Relaxed structures from a DFT study of the aqueous cleavage of the Ge-O bond of Ge(OH)2F-OGe(OH)3 (a cluster model of GeO2) by HF with H3O⁺; 3 further explicit waters, its parts already together

They can include metastable forms and fragments. Learned potentials proposed many of the starting structures.

The reactants' complex (2 F, 2 Ge, 15 H and 10 O atoms, charge +1, singlet), relaxed in B3LYP-D4 in a continuum of water:
29
pbc="F F F"
O 0.891 0.883 -1.77
Ge -0.21 -0.286 -2.516
O 0.437 -0.858 -4.051
O -1.871 0.377 -2.607
O -0.404 -1.757 -1.559
Ge -0.356 -2.153 0.15
O -1.454 -1.102 1.058
O 1.244 -2.329 0.836
F -1.041 -3.764 0.22
F -0.292 2.404 0.092
O -0.283 -0.173 3.301
O 2.544 -0.033 0.204
O -2.327 1.082 -0.08
O 1.175 1.449 1.821
H 0.431 1.5 -1.14
H 0.671 -0.133 -4.655
H -1.961 1.113 -3.238
H -1.07 -0.816 1.932
H 1.816 -1.542 0.63
H 0.528 1.884 1.134
H -0.854 0.269 3.951
H 0.232 -0.826 3.805
H -1.485 1.706 0.03
H 3.502 0.068 0.082
H 2.109 0.257 -0.637
H -2.346 0.861 -1.058
H -2.066 0.216 0.379
H 0.638 0.84 2.42
H 1.802 0.866 1.268

The products' complex (2 F, 2 Ge, 15 H and 10 O atoms, charge +1, singlet), relaxed in B3LYP-D4 in a continuum of water:
29
pbc="F F F"
O 3.755 -2.115 -0.278
Ge 2.129 -1.465 -0.517
O 1.412 -0.719 0.928
O 2.135 -0.154 -1.741
O 1.162 -2.864 -0.947
Ge -2.368 -0.832 -0.439
O -1.854 0.757 -1.105
O -1.2 -0.559 1.098
F -3.704 -0.758 0.72
F -3.538 -1.122 -1.804
O -1.514 -2.377 -0.707
O 1.211 1.995 1.248
O 0.505 1.779 -1.209
O -1.279 1.753 2.372
H 4.426 -1.42 -0.175
H 1.592 0.244 1.055
H 2.395 -0.432 -2.636
H -2.338 0.966 -1.922
H -1.313 0.311 1.587
H 1.79 2.711 1.553
H 0.193 -2.675 -0.858
H -1.925 -2.863 -1.442
H -1.402 1.698 3.334
H -0.207 -0.687 0.977
H 0.379 2.044 1.778
H -0.428 1.369 -1.163
H 0.791 1.971 -0.244
H -1.936 2.399 2.063
H 1.131 1.047 -1.528

An intermediate (2 F, 2 Ge, 15 H and 10 O atoms, charge +1, singlet), relaxed in B3LYP-D4 in a continuum of water:
29
pbc="F F F"
O 1.462 -0.417 -1.686
Ge 0.266 0.909 -1.638
O 0.45 1.67 -0.038
O 0.746 1.997 -2.95
O -1.408 0.463 -1.864
Ge -2.558 -0.605 -0.988
O -3.244 -2.024 -1.828
O -2.923 -0.183 0.743
F -3.973 0.407 -1.555
F -1.157 -1.673 -0.327
O 0.347 -1.613 1.83
O 2.947 1.545 1.086
O -0.867 0.707 1.959
O 2.522 -0.984 0.601
H 1.343 -1.059 -2.406
H 1.386 1.733 0.281
H 0.117 2.726 -3.08
H -2.678 -2.8 -1.687
H -3.702 0.396 0.791
H -0.25 -1.826 1.069
H 3.729 1.92 0.648
H 1.723 -1.278 1.168
H 0.292 -2.349 2.46
H -0.364 -0.148 2.134
H 2.984 1.859 2.005
H -0.355 1.147 1.19
H -1.753 0.393 1.534
H 2.153 -0.872 -0.339
H 2.766 -0.043 0.886

An intermediate (2 F, 2 Ge, 15 H and 10 O atoms, charge +1, singlet), relaxed in B3LYP-D4 in a continuum of water:
29
pbc="F F F"
O -0.275 3.245 -1.148
Ge -0.639 1.58 -0.715
O -0.345 0.402 -2.027
O -2.266 1.546 -0.078
O 0.547 1.026 0.534
Ge 2.511 1.084 0.48
O 2.32 2.237 -0.865
O 2.479 -0.705 0.312
F 4.326 1.158 0.47
F 2.449 1.671 2.147
O -1.25 -2.38 0.633
O -3.398 -0.934 -0.167
O -0.397 -0.429 2.336
O 0.595 -1.821 -1.052
H 0.7 3.326 -1.204
H -0.983 0.443 -2.759
H -2.682 0.644 -0.111
H 3.178 2.516 -1.226
H 3.374 -1.078 0.24
H -1.452 -3.308 0.831
H -2.094 -1.958 0.324
H -0.13 -2.116 -0.386
H 0.151 0.422 1.306
H -3.74 -1.142 -1.052
H -4.167 -1.006 0.423
H 0.304 -0.713 2.943
H -0.69 -1.245 1.859
H 0.208 -1.026 -1.542
H 1.367 -1.438 -0.506

An intermediate (2 F, 2 Ge, 15 H and 10 O atoms, charge +1, singlet), relaxed in B3LYP-D4 in a continuum of water:
29
pbc="F F F"
O -1.446 0.207 0.873
Ge 0.116 -0.371 1.509
O 0.084 -2.089 1.951
O 0.609 0.742 2.797
O 1.423 -0.235 0.347
Ge 1.441 0.198 -1.376
O 0.478 -1.455 -1.876
O 0.171 1.053 -2.279
F 2.361 1.76 -1.032
F 2.858 -0.488 -2.169
O 1.067 3.026 1.057
O 1.036 -3.457 -0.312
O -2.13 -1.144 -1.377
O -1.263 2.73 0.303
H -1.764 -0.312 0.084
H -0.694 -2.353 2.471
H -0.038 0.828 3.517
H -0.512 -1.357 -1.772
H -0.237 2.913 0.627
H 0.73 -2.261 -1.307
H 1.633 2.637 0.353
H -1.867 3.266 0.847
H -2.621 -0.609 -2.022
H 0.656 -3.15 0.541
H 0.551 -4.266 -0.538
H 1.113 2.395 1.806
H -2.64 -1.965 -1.278
H -1.442 1.748 0.511
H 0.325 2.011 -2.255
